Relaxed structures from a DFT study of the reaction Si2H6(g) → Si2H5* + H* (dissociative adsorption) at two neighbouring rebonded atoms at a step's foot (bare Si and bare Si) on otherwise H-covered Si(001)-2×1 with rebonded SB steps

They can include metastable forms and reference structures, such as a clean host or a free molecule. Learned potentials proposed many of the starting structures, and made any amorphous part.

A slab (H96Si206), relaxed in r2SCAN+rVV10 with the first 128 atoms held:
302
Lattice="15.3748 0 0 0 30.7495 0 0 0 25" pbc="T T F"
H 1.922 0.789 6
H 5.766 0.789 6
H 9.609 0.789 6
H 13.453 0.789 6
H 1.922 3.055 6
H 5.766 3.055 6
H 9.609 3.055 6
H 13.453 3.055 6
H 1.922 4.633 6
H 5.766 4.633 6
H 9.609 4.633 6
H 13.453 4.633 6
H 1.922 6.899 6
H 5.766 6.899 6
H 9.609 6.899 6
H 13.453 6.899 6
H 1.922 8.476 6
H 5.766 8.476 6
H 9.609 8.476 6
H 13.453 8.476 6
H 1.922 10.742 6
H 5.766 10.742 6
H 9.609 10.742 6
H 13.453 10.742 6
H 1.922 12.32 6
H 5.766 12.32 6
H 9.609 12.32 6
H 13.453 12.32 6
H 1.922 14.586 6
H 5.766 14.586 6
H 9.609 14.586 6
H 13.453 14.586 6
H 1.922 16.164 6
H 5.766 16.164 6
H 9.609 16.164 6
H 13.453 16.164 6
H 1.922 18.43 6
H 5.766 18.43 6
H 9.609 18.43 6
H 13.453 18.43 6
H 1.922 20.007 6
H 5.766 20.007 6
H 9.609 20.007 6
H 13.453 20.007 6
H 1.922 22.273 6
H 5.766 22.273 6
H 9.609 22.273 6
H 13.453 22.273 6
H 1.922 23.851 6
H 5.766 23.851 6
H 9.609 23.851 6
H 13.453 23.851 6
H 1.922 26.117 6
H 5.766 26.117 6
H 9.609 26.117 6
H 13.453 26.117 6
H 1.922 27.695 6
H 5.766 27.695 6
H 9.609 27.695 6
H 13.453 27.695 6
H 1.922 29.961 6
H 5.766 29.961 6
H 9.609 29.961 6
H 13.453 29.961 6
Si 1.922 1.922 6.968
Si 5.766 1.922 6.968
Si 9.609 1.922 6.968
Si 13.453 1.922 6.968
Si 1.922 5.766 6.968
Si 5.766 5.766 6.968
Si 9.609 5.766 6.968
Si 13.453 5.766 6.968
Si 1.922 9.609 6.968
Si 5.766 9.609 6.968
Si 9.609 9.609 6.968
Si 13.453 9.609 6.968
Si 1.922 13.453 6.968
Si 5.766 13.453 6.968
Si 9.609 13.453 6.968
Si 13.453 13.453 6.968
Si 1.922 17.297 6.968
Si 5.766 17.297 6.968
Si 9.609 17.297 6.968
Si 13.453 17.297 6.968
Si 1.922 21.14 6.968
Si 5.766 21.14 6.968
Si 9.609 21.14 6.968
Si 13.453 21.14 6.968
Si 1.922 24.984 6.968
Si 5.766 24.984 6.968
Si 9.609 24.984 6.968
Si 13.453 24.984 6.968
Si 1.922 28.828 6.968
Si 5.766 28.828 6.968
Si 9.609 28.828 6.968
Si 13.453 28.828 6.968
Si 0 1.922 8.327
Si 3.844 1.922 8.327
Si 7.687 1.922 8.327
Si 11.531 1.922 8.327
Si 0 5.766 8.327
Si 3.844 5.766 8.327
Si 7.687 5.766 8.327
Si 11.531 5.766 8.327
Si 0 9.609 8.327
Si 3.844 9.609 8.327
Si 7.687 9.609 8.327
Si 11.531 9.609 8.327
Si 0 13.453 8.327
Si 3.844 13.453 8.327
Si 7.687 13.453 8.327
Si 11.531 13.453 8.327
Si 0 17.297 8.327
Si 3.844 17.297 8.327
Si 7.687 17.297 8.327
Si 11.531 17.297 8.327
Si 0 21.14 8.327
Si 3.844 21.14 8.327
Si 7.687 21.14 8.327
Si 11.531 21.14 8.327
Si 0 24.984 8.327
Si 3.844 24.984 8.327
Si 7.687 24.984 8.327
Si 11.531 24.984 8.327
Si 0 28.828 8.327
Si 3.844 28.828 8.327
Si 7.687 28.828 8.327
Si 11.531 28.828 8.327
Si 0 3.844 9.629
Si 3.843 3.844 9.63
Si 7.69 3.844 9.631
Si 11.532 3.844 9.629
Si 3.858 11.522 9.622
Si 7.674 11.529 9.611
Si 11.565 11.528 9.613
Si 15.342 11.526 9.621
Si 3.863 26.911 9.616
Si 7.668 26.911 9.616
Si 11.551 26.911 9.615
Si 15.355 26.91 9.615
Si 3.863 15.381 9.668
Si 7.664 15.381 9.667
Si 11.561 15.382 9.667
Si 15.346 15.38 9.669
Si 3.876 19.218 9.711
Si 7.655 19.218 9.711
Si 11.565 19.219 9.71
Si 15.342 19.218 9.71
Si 3.869 23.056 9.669
Si 7.663 23.057 9.669
Si 11.556 23.057 9.668
Si 15.35 23.056 9.668
Si 3.837 7.717 9.793
Si 7.692 7.716 9.791
Si 11.542 7.714 9.792
Si 15.361 7.721 9.802
Si -0.001 30.718 9.793
Si 3.846 30.719 9.795
Si 7.685 30.718 9.794
Si 11.533 30.719 9.794
Si 1.921 3.844 10.944
Si 5.766 3.84 10.942
Si 9.612 3.845 10.946
Si 13.454 3.845 10.944
Si 1.913 11.495 10.871
Si 9.618 11.514 10.855
Si 9.612 15.391 10.947
Si 1.922 26.939 10.869
Si 9.609 26.94 10.869
Si 5.777 11.583 10.962
Si 13.446 11.56 10.983
Si 1.917 15.379 10.954
Si 1.921 19.218 11.006
Si 9.61 19.222 11.005
Si 1.922 23.055 10.953
Si 9.61 23.057 10.953
Si 5.766 26.857 10.958
Si 13.453 26.856 10.957
Si 5.763 15.436 11.066
Si 13.452 15.416 11.079
Si 5.766 23.009 11.073
Si 13.453 23.008 11.072
Si 1.916 7.759 11.235
Si 5.766 7.759 11.232
Si 9.617 7.759 11.222
Si 5.766 19.219 11.174
Si 13.454 19.217 11.173
Si 1.922 30.679 11.234
Si 5.766 30.658 11.245
Si 9.609 30.677 11.232
Si 13.455 30.656 11.242
Si 13.445 7.804 11.268
Si 1.908 13.391 12.163
Si 9.642 13.408 12.152
Si 1.922 25.043 12.161
Si 9.61 25.044 12.161
Si 5.751 13.48 12.334
Si 13.432 13.46 12.348
Si 1.919 17.268 12.304
Si 9.615 17.274 12.303
Si 1.922 21.167 12.304
Si 9.61 21.17 12.304
Si 5.766 24.966 12.338
Si 13.453 24.966 12.338
Si 1.922 2.009 12.428
Si 5.766 2.002 12.427
Si 9.61 2.007 12.425
Si 13.457 2 12.42
Si 1.92 5.678 12.428
Si 5.765 5.677 12.428
Si 9.618 5.682 12.433
Si 13.454 5.69 12.421
Si 1.9 9.849 12.529
Si 9.747 9.85 12.489
Si 1.922 28.587 12.525
Si 9.609 28.588 12.525
Si 5.735 9.847 12.563
Si 13.359 9.894 12.616
Si 5.764 17.273 12.558
Si 13.452 17.269 12.552
Si 5.766 21.165 12.556
Si 13.453 21.163 12.554
Si 5.766 28.557 12.56
Si 13.454 28.557 12.559
Si 7.776 10.708 13.454
Si 7.759 13.198 13.529
Si 3.845 2.636 13.642
Si 7.688 2.638 13.641
Si 11.536 2.625 13.635
Si 15.373 2.638 13.641
Si 3.843 5.047 13.642
Si 7.691 5.05 13.639
Si 11.542 5.032 13.638
Si 15.37 5.049 13.64
Si 0.048 13.123 13.569
Si 3.772 13.141 13.567
Si 11.462 13.077 13.591
Si 0.062 25.303 13.567
Si 3.781 25.303 13.567
Si 7.75 25.303 13.567
Si 11.469 25.304 13.567
Si 3.8 10.646 13.741
Si 15.362 10.619 13.739
Si 0.024 27.801 13.736
Si 3.82 27.801 13.736
Si 7.711 27.802 13.736
Si 11.508 27.802 13.736
Si 0.113 17.179 13.803
Si 3.725 17.181 13.804
Si 7.806 17.188 13.8
Si 11.419 17.178 13.805
Si 0.115 21.255 13.803
Si 3.728 21.256 13.804
Si 7.804 21.258 13.803
Si 11.417 21.257 13.804
Si 11.465 10.545 14.026
H 9.983 7.641 14.75
Si 0.702 15.061 14.897
Si 3.123 15.072 14.903
Si 8.427 15.088 14.908
Si 10.845 15.051 14.883
Si 0.711 23.369 14.9
Si 3.132 23.369 14.9
Si 8.4 23.371 14.901
Si 10.821 23.37 14.9
H -0.002 2.11 15.038
H 3.845 2.111 15.04
H 7.688 2.115 15.04
H 11.535 2.101 15.033
H 11.554 5.528 15.048
H 3.847 5.574 15.039
H 7.683 5.578 15.038
H 15.373 5.573 15.039
Si 0.713 19.217 14.979
Si 3.127 19.219 14.981
Si 8.406 19.222 14.981
Si 10.821 19.218 14.979
H 3.808 10.149 15.149
H 8.064 10.202 15.094
H 0.039 28.293 15.146
H 3.804 28.293 15.146
H 7.727 28.294 15.146
H 11.492 28.294 15.145
H 0.048 10.146 15.155
Si 10.091 8.023 16.179
H 0.224 15.07 16.313
H 3.612 15.067 16.315
H 7.917 15.059 16.312
H 11.309 15.073 16.304
H 0.227 23.369 16.313
H 3.616 23.369 16.314
H 7.916 23.37 16.314
H 11.305 23.37 16.314
H 0.22 19.218 16.39
H 3.621 19.218 16.39
H 7.91 19.22 16.39
H 11.311 19.221 16.39
Si 8.814 9.952 16.471
H 11.49 8.274 16.587
H 9.469 11.231 16.821
H 9.507 6.922 16.995
H 7.587 9.786 17.295

A slab (H96Si206), relaxed in r2SCAN+rVV10 with the first 128 atoms held:
302
Lattice="15.3748 0 0 0 30.7495 0 0 0 25" pbc="T T F"
H 1.922 0.789 6
H 5.766 0.789 6
H 9.609 0.789 6
H 13.453 0.789 6
H 1.922 3.055 6
H 5.766 3.055 6
H 9.609 3.055 6
H 13.453 3.055 6
H 1.922 4.633 6
H 5.766 4.633 6
H 9.609 4.633 6
H 13.453 4.633 6
H 1.922 6.899 6
H 5.766 6.899 6
H 9.609 6.899 6
H 13.453 6.899 6
H 1.922 8.476 6
H 5.766 8.476 6
H 9.609 8.476 6
H 13.453 8.476 6
H 1.922 10.742 6
H 5.766 10.742 6
H 9.609 10.742 6
H 13.453 10.742 6
H 1.922 12.32 6
H 5.766 12.32 6
H 9.609 12.32 6
H 13.453 12.32 6
H 1.922 14.586 6
H 5.766 14.586 6
H 9.609 14.586 6
H 13.453 14.586 6
H 1.922 16.164 6
H 5.766 16.164 6
H 9.609 16.164 6
H 13.453 16.164 6
H 1.922 18.43 6
H 5.766 18.43 6
H 9.609 18.43 6
H 13.453 18.43 6
H 1.922 20.007 6
H 5.766 20.007 6
H 9.609 20.007 6
H 13.453 20.007 6
H 1.922 22.273 6
H 5.766 22.273 6
H 9.609 22.273 6
H 13.453 22.273 6
H 1.922 23.851 6
H 5.766 23.851 6
H 9.609 23.851 6
H 13.453 23.851 6
H 1.922 26.117 6
H 5.766 26.117 6
H 9.609 26.117 6
H 13.453 26.117 6
H 1.922 27.695 6
H 5.766 27.695 6
H 9.609 27.695 6
H 13.453 27.695 6
H 1.922 29.961 6
H 5.766 29.961 6
H 9.609 29.961 6
H 13.453 29.961 6
Si 1.922 1.922 6.968
Si 5.766 1.922 6.968
Si 9.609 1.922 6.968
Si 13.453 1.922 6.968
Si 1.922 5.766 6.968
Si 5.766 5.766 6.968
Si 9.609 5.766 6.968
Si 13.453 5.766 6.968
Si 1.922 9.609 6.968
Si 5.766 9.609 6.968
Si 9.609 9.609 6.968
Si 13.453 9.609 6.968
Si 1.922 13.453 6.968
Si 5.766 13.453 6.968
Si 9.609 13.453 6.968
Si 13.453 13.453 6.968
Si 1.922 17.297 6.968
Si 5.766 17.297 6.968
Si 9.609 17.297 6.968
Si 13.453 17.297 6.968
Si 1.922 21.14 6.968
Si 5.766 21.14 6.968
Si 9.609 21.14 6.968
Si 13.453 21.14 6.968
Si 1.922 24.984 6.968
Si 5.766 24.984 6.968
Si 9.609 24.984 6.968
Si 13.453 24.984 6.968
Si 1.922 28.828 6.968
Si 5.766 28.828 6.968
Si 9.609 28.828 6.968
Si 13.453 28.828 6.968
Si 0 1.922 8.327
Si 3.844 1.922 8.327
Si 7.687 1.922 8.327
Si 11.531 1.922 8.327
Si 0 5.766 8.327
Si 3.844 5.766 8.327
Si 7.687 5.766 8.327
Si 11.531 5.766 8.327
Si 0 9.609 8.327
Si 3.844 9.609 8.327
Si 7.687 9.609 8.327
Si 11.531 9.609 8.327
Si 0 13.453 8.327
Si 3.844 13.453 8.327
Si 7.687 13.453 8.327
Si 11.531 13.453 8.327
Si 0 17.297 8.327
Si 3.844 17.297 8.327
Si 7.687 17.297 8.327
Si 11.531 17.297 8.327
Si 0 21.14 8.327
Si 3.844 21.14 8.327
Si 7.687 21.14 8.327
Si 11.531 21.14 8.327
Si 0 24.984 8.327
Si 3.844 24.984 8.327
Si 7.687 24.984 8.327
Si 11.531 24.984 8.327
Si 0 28.828 8.327
Si 3.844 28.828 8.327
Si 7.687 28.828 8.327
Si 11.531 28.828 8.327
Si 0.003 3.844 9.63
Si 3.847 3.844 9.629
Si 7.687 3.844 9.629
Si 11.531 3.844 9.631
Si 3.875 11.527 9.619
Si 7.653 11.528 9.614
Si 11.54 11.529 9.612
Si 15.361 11.523 9.619
Si 3.863 26.91 9.615
Si 7.668 26.911 9.615
Si 11.551 26.911 9.616
Si 15.355 26.91 9.616
Si 3.874 15.38 9.669
Si 7.659 15.381 9.669
Si 11.552 15.38 9.668
Si 15.354 15.381 9.669
Si 3.877 19.218 9.71
Si 7.653 19.219 9.71
Si 11.563 19.218 9.711
Si 15.342 19.218 9.711
Si 3.868 23.056 9.668
Si 7.662 23.057 9.668
Si 11.556 23.056 9.669
Si 15.35 23.056 9.669
Si 0.007 7.716 9.791
Si 3.857 7.72 9.8
Si 7.675 7.715 9.793
Si 11.525 7.717 9.792
Si -0.001 30.719 9.794
Si 3.847 30.719 9.794
Si 7.685 30.719 9.794
Si 11.533 30.719 9.794
Si 1.925 3.842 10.943
Si 5.767 3.848 10.947
Si 9.609 3.846 10.945
Si 13.455 3.84 10.945
Si 1.93 11.495 10.869
Si 9.599 11.506 10.864
Si 1.922 26.939 10.869
Si 9.609 26.94 10.869
Si 5.769 11.561 10.979
Si 13.442 11.586 10.953
Si 1.926 15.379 10.952
Si 9.606 15.384 10.953
Si 1.922 19.217 11.006
Si 9.608 19.22 11.005
Si 1.922 23.055 10.953
Si 9.609 23.056 10.953
Si 5.765 26.857 10.958
Si 13.453 26.856 10.957
Si 5.767 15.414 11.081
Si 13.452 15.435 11.067
Si 5.765 23.008 11.072
Si 13.453 23.008 11.073
Si 1.927 7.759 11.234
Si 9.6 7.765 11.225
Si 13.454 7.757 11.228
Si 5.764 19.216 11.173
Si 13.452 19.219 11.174
Si 1.924 30.677 11.233
Si 5.766 30.66 11.245
Si 9.609 30.679 11.234
Si 13.453 30.656 11.243
Si 5.77 7.807 11.266
Si 1.937 13.392 12.161
Si 9.569 13.399 12.163
Si 1.922 25.042 12.161
Si 9.609 25.043 12.161
Si 5.788 13.457 12.349
Si 13.466 13.477 12.335
Si 1.924 17.268 12.303
Si 9.602 17.271 12.304
Si 1.922 21.167 12.304
Si 9.608 21.169 12.304
Si 5.765 24.966 12.337
Si 13.453 24.966 12.338
Si 1.927 2.006 12.426
Si 5.767 2.005 12.425
Si 9.607 2.01 12.427
Si 13.455 1.998 12.425
Si 1.928 5.677 12.427
Si 5.768 5.696 12.421
Si 9.603 5.686 12.425
Si 13.46 5.678 12.433
Si 1.94 9.848 12.527
Si 9.441 9.848 12.508
Si 13.482 9.848 12.546
Si 1.922 28.587 12.525
Si 9.609 28.588 12.525
Si 5.858 9.896 12.609
Si 5.766 17.269 12.552
Si 13.453 17.273 12.559
Si 5.765 21.163 12.554
Si 13.452 21.164 12.557
Si 5.766 28.558 12.559
Si 13.453 28.556 12.559
Si 11.438 10.699 13.426
Si 11.459 13.201 13.537
Si 0.003 2.627 13.638
Si 3.848 2.639 13.641
Si 7.686 2.641 13.643
Si 11.533 2.633 13.638
Si 0.009 5.036 13.641
Si 11.528 5.043 13.63
Si 3.852 5.05 13.64
Si 7.683 5.053 13.642
Si 0.073 13.144 13.564
Si 3.795 13.121 13.567
Si 7.751 13.062 13.604
Si 0.063 25.302 13.567
Si 3.781 25.302 13.567
Si 7.749 25.303 13.567
Si 11.468 25.303 13.567
Si 3.855 10.616 13.734
Si 0.038 10.651 13.731
Si 0.024 27.801 13.736
Si 3.82 27.801 13.736
Si 7.711 27.802 13.736
Si 11.507 27.802 13.736
Si 0.118 17.181 13.804
Si 3.731 17.178 13.803
Si 7.798 17.177 13.806
Si 11.411 17.189 13.801
Si 0.116 21.256 13.804
Si 3.729 21.255 13.803
Si 7.801 21.256 13.803
Si 11.414 21.258 13.803
Si 7.721 10.513 14.072
Si 8.366 15.047 14.882
Si 0.721 15.072 14.903
Si 3.142 15.06 14.896
Si 10.785 15.092 14.911
Si 0.712 23.369 14.9
Si 3.133 23.368 14.9
Si 8.397 23.37 14.9
Si 10.818 23.37 14.901
H 0.002 2.105 15.037
H 3.845 2.112 15.039
H 7.689 2.113 15.04
H 11.532 2.118 15.04
H 0.016 5.547 15.045
H 3.844 5.575 15.039
H 7.691 5.579 15.04
H 11.527 5.559 15.036
H 13.764 7.672 15.013
Si 0.717 19.219 14.981
Si 3.131 19.216 14.979
Si 8.396 19.217 14.978
Si 10.811 19.223 14.982
H 10.129 8.078 15.053
H 3.796 10.143 15.15
H 0.028 10.157 15.14
H 11.309 10.218 15.144
H 0.04 28.293 15.146
H 3.804 28.293 15.146
H 7.727 28.294 15.146
H 11.492 28.294 15.146
Si 11.008 8.885 15.925
Si 13.121 7.964 16.317
H 0.231 15.065 16.314
H 3.619 15.069 16.312
H 7.907 15.077 16.305
H 11.298 15.064 16.314
H 0.228 23.369 16.314
H 3.616 23.369 16.313
H 7.914 23.37 16.313
H 11.302 23.37 16.314
H 0.222 19.218 16.39
H 3.623 19.218 16.39
H 7.906 19.222 16.39
H 11.307 19.22 16.391
H 12.963 6.716 17.101
H 13.933 8.941 17.081
H 10.301 9.357 17.138

A slab (H96Si206), relaxed in r2SCAN+rVV10 with the first 128 atoms held:
302
Lattice="15.3748 0 0 0 30.7495 0 0 0 25" pbc="T T F"
H 1.922 0.789 6
H 5.766 0.789 6
H 9.609 0.789 6
H 13.453 0.789 6
H 1.922 3.055 6
H 5.766 3.055 6
H 9.609 3.055 6
H 13.453 3.055 6
H 1.922 4.633 6
H 5.766 4.633 6
H 9.609 4.633 6
H 13.453 4.633 6
H 1.922 6.899 6
H 5.766 6.899 6
H 9.609 6.899 6
H 13.453 6.899 6
H 1.922 8.476 6
H 5.766 8.476 6
H 9.609 8.476 6
H 13.453 8.476 6
H 1.922 10.742 6
H 5.766 10.742 6
H 9.609 10.742 6
H 13.453 10.742 6
H 1.922 12.32 6
H 5.766 12.32 6
H 9.609 12.32 6
H 13.453 12.32 6
H 1.922 14.586 6
H 5.766 14.586 6
H 9.609 14.586 6
H 13.453 14.586 6
H 1.922 16.164 6
H 5.766 16.164 6
H 9.609 16.164 6
H 13.453 16.164 6
H 1.922 18.43 6
H 5.766 18.43 6
H 9.609 18.43 6
H 13.453 18.43 6
H 1.922 20.007 6
H 5.766 20.007 6
H 9.609 20.007 6
H 13.453 20.007 6
H 1.922 22.273 6
H 5.766 22.273 6
H 9.609 22.273 6
H 13.453 22.273 6
H 1.922 23.851 6
H 5.766 23.851 6
H 9.609 23.851 6
H 13.453 23.851 6
H 1.922 26.117 6
H 5.766 26.117 6
H 9.609 26.117 6
H 13.453 26.117 6
H 1.922 27.695 6
H 5.766 27.695 6
H 9.609 27.695 6
H 13.453 27.695 6
H 1.922 29.961 6
H 5.766 29.961 6
H 9.609 29.961 6
H 13.453 29.961 6
Si 1.922 1.922 6.968
Si 5.766 1.922 6.968
Si 9.609 1.922 6.968
Si 13.453 1.922 6.968
Si 1.922 5.766 6.968
Si 5.766 5.766 6.968
Si 9.609 5.766 6.968
Si 13.453 5.766 6.968
Si 1.922 9.609 6.968
Si 5.766 9.609 6.968
Si 9.609 9.609 6.968
Si 13.453 9.609 6.968
Si 1.922 13.453 6.968
Si 5.766 13.453 6.968
Si 9.609 13.453 6.968
Si 13.453 13.453 6.968
Si 1.922 17.297 6.968
Si 5.766 17.297 6.968
Si 9.609 17.297 6.968
Si 13.453 17.297 6.968
Si 1.922 21.14 6.968
Si 5.766 21.14 6.968
Si 9.609 21.14 6.968
Si 13.453 21.14 6.968
Si 1.922 24.984 6.968
Si 5.766 24.984 6.968
Si 9.609 24.984 6.968
Si 13.453 24.984 6.968
Si 1.922 28.828 6.968
Si 5.766 28.828 6.968
Si 9.609 28.828 6.968
Si 13.453 28.828 6.968
Si 0 1.922 8.327
Si 3.844 1.922 8.327
Si 7.687 1.922 8.327
Si 11.531 1.922 8.327
Si 0 5.766 8.327
Si 3.844 5.766 8.327
Si 7.687 5.766 8.327
Si 11.531 5.766 8.327
Si 0 9.609 8.327
Si 3.844 9.609 8.327
Si 7.687 9.609 8.327
Si 11.531 9.609 8.327
Si 0 13.453 8.327
Si 3.844 13.453 8.327
Si 7.687 13.453 8.327
Si 11.531 13.453 8.327
Si 0 17.297 8.327
Si 3.844 17.297 8.327
Si 7.687 17.297 8.327
Si 11.531 17.297 8.327
Si 0 21.14 8.327
Si 3.844 21.14 8.327
Si 7.687 21.14 8.327
Si 11.531 21.14 8.327
Si 0 24.984 8.327
Si 3.844 24.984 8.327
Si 7.687 24.984 8.327
Si 11.531 24.984 8.327
Si 0 28.828 8.327
Si 3.844 28.828 8.327
Si 7.687 28.828 8.327
Si 11.531 28.828 8.327
Si 0.001 3.844 9.63
Si 3.845 3.844 9.629
Si 7.686 3.844 9.629
Si 11.529 3.844 9.63
Si 3.876 11.527 9.618
Si 7.657 11.525 9.617
Si 11.538 11.528 9.614
Si 15.364 11.523 9.617
Si 3.863 26.911 9.615
Si 7.668 26.911 9.615
Si 11.551 26.911 9.616
Si 15.355 26.911 9.616
Si 3.875 15.38 9.669
Si 7.657 15.382 9.667
Si 11.554 15.38 9.667
Si 15.357 15.382 9.667
Si 3.877 19.218 9.71
Si 7.654 19.218 9.71
Si 11.563 19.218 9.711
Si 15.343 19.218 9.711
Si 3.869 23.056 9.668
Si 7.662 23.056 9.668
Si 11.556 23.056 9.669
Si 15.35 23.056 9.669
Si 0.005 7.717 9.791
Si 3.855 7.72 9.799
Si 7.675 7.715 9.794
Si 11.522 7.719 9.793
Si 3.846 30.719 9.794
Si 7.685 30.719 9.794
Si 11.533 30.719 9.795
Si 15.373 30.719 9.795
Si 1.923 3.844 10.944
Si 5.766 3.848 10.946
Si 9.607 3.845 10.944
Si 13.453 3.84 10.942
Si 1.932 11.495 10.869
Si 9.601 11.499 10.876
Si 13.446 11.589 10.949
Si 9.605 15.385 10.947
Si 1.922 26.94 10.869
Si 9.609 26.94 10.869
Si 5.77 11.562 10.978
Si 1.928 15.38 10.952
Si 1.923 19.218 11.006
Si 9.609 19.219 11.006
Si 1.922 23.056 10.953
Si 9.609 23.056 10.953
Si 5.766 26.857 10.958
Si 13.453 26.857 10.958
Si 5.768 15.413 11.081
Si 13.457 15.439 11.062
Si 5.766 23.008 11.073
Si 13.453 23.009 11.073
Si 1.926 7.758 11.233
Si 9.598 7.762 11.23
Si 13.451 7.757 11.227
Si 5.766 19.216 11.174
Si 13.453 19.22 11.174
Si 1.922 30.68 11.234
Si 5.766 30.661 11.245
Si 9.609 30.68 11.234
Si 13.453 30.659 11.245
Si 5.767 7.804 11.263
Si 1.94 13.393 12.159
Si 9.565 13.403 12.156
Si 1.922 25.043 12.161
Si 9.609 25.043 12.161
Si 13.473 13.483 12.325
Si 1.926 17.268 12.304
Si 9.604 17.269 12.304
Si 1.923 21.167 12.304
Si 9.608 21.168 12.304
Si 5.766 24.966 12.337
Si 13.453 24.967 12.338
Si 1.923 2.01 12.429
Si 5.766 2.005 12.426
Si 9.607 2.011 12.428
Si 13.452 2.003 12.427
Si 1.925 5.678 12.428
Si 5.767 5.694 12.421
Si 9.603 5.682 12.425
Si 13.453 5.678 12.428
Si 5.79 13.456 12.35
Si 1.939 9.847 12.526
Si 9.434 9.839 12.535
Si 13.486 9.853 12.543
Si 1.922 28.588 12.525
Si 9.609 28.589 12.525
Si 5.851 9.892 12.602
Si 5.768 17.268 12.553
Si 13.455 17.274 12.558
Si 5.766 21.163 12.554
Si 13.453 21.165 12.557
Si 5.766 28.558 12.559
Si 13.453 28.557 12.56
Si 11.442 10.71 13.42
Si 11.463 13.2 13.511
Si -0.001 2.637 13.641
Si 3.846 2.641 13.641
Si 7.685 2.642 13.642
Si 11.531 2.64 13.64
Si 0.002 5.048 13.641
Si 3.85 5.052 13.64
Si 7.682 5.053 13.642
Si 11.527 5.051 13.637
Si 0.076 13.144 13.561
Si 3.797 13.12 13.568
Si 7.753 13.061 13.605
Si 0.063 25.303 13.567
Si 3.782 25.303 13.567
Si 7.75 25.304 13.567
Si 11.469 25.303 13.567
Si 3.853 10.615 13.732
Si 0.039 10.651 13.732
Si 0.024 27.802 13.736
Si 3.82 27.802 13.736
Si 7.711 27.802 13.736
Si 11.507 27.802 13.736
Si 0.119 17.182 13.804
Si 3.732 17.178 13.803
Si 7.801 17.175 13.807
Si 11.414 17.187 13.801
Si 0.116 21.256 13.804
Si 3.729 21.255 13.803
Si 7.802 21.256 13.804
Si 11.415 21.258 13.803
Si 7.7 10.509 14.076
Si 8.372 15.045 14.882
Si 0.722 15.071 14.9
Si 3.143 15.059 14.896
Si 10.791 15.082 14.9
Si 0.713 23.37 14.9
Si 3.133 23.369 14.9
Si 8.398 23.37 14.9
Si 10.819 23.37 14.901
H -0.001 2.113 15.04
H 3.844 2.114 15.039
H 7.687 2.113 15.039
H 11.531 2.118 15.04
H 3.844 5.577 15.038
H 7.69 5.58 15.039
H 11.531 5.578 15.035
H 15.373 5.576 15.039
Si 0.718 19.219 14.981
Si 3.132 19.216 14.979
Si 8.398 19.217 14.979
Si 10.812 19.222 14.982
H 3.797 10.141 15.148
H 11.365 10.106 15.092
H 0.019 10.154 15.141
H 0.04 28.293 15.146
H 3.804 28.293 15.146
H 7.727 28.293 15.146
H 11.491 28.293 15.146
H 13.554 12.745 16.017
H 9.879 11.762 16.105
H 11.308 15.03 16.304
H 0.228 15.059 16.311
H 3.618 15.068 16.313
H 7.92 15.073 16.308
H 0.228 23.369 16.314
H 3.617 23.369 16.313
H 7.914 23.369 16.313
H 11.303 23.369 16.314
Si 11.016 10.871 16.42
H 0.223 19.218 16.391
H 3.624 19.218 16.39
H 7.908 19.22 16.39
H 11.309 19.218 16.391
Si 12.98 11.936 17.118
H 10.596 9.754 17.302
H 13.949 10.902 17.553
H 12.63 12.81 18.264
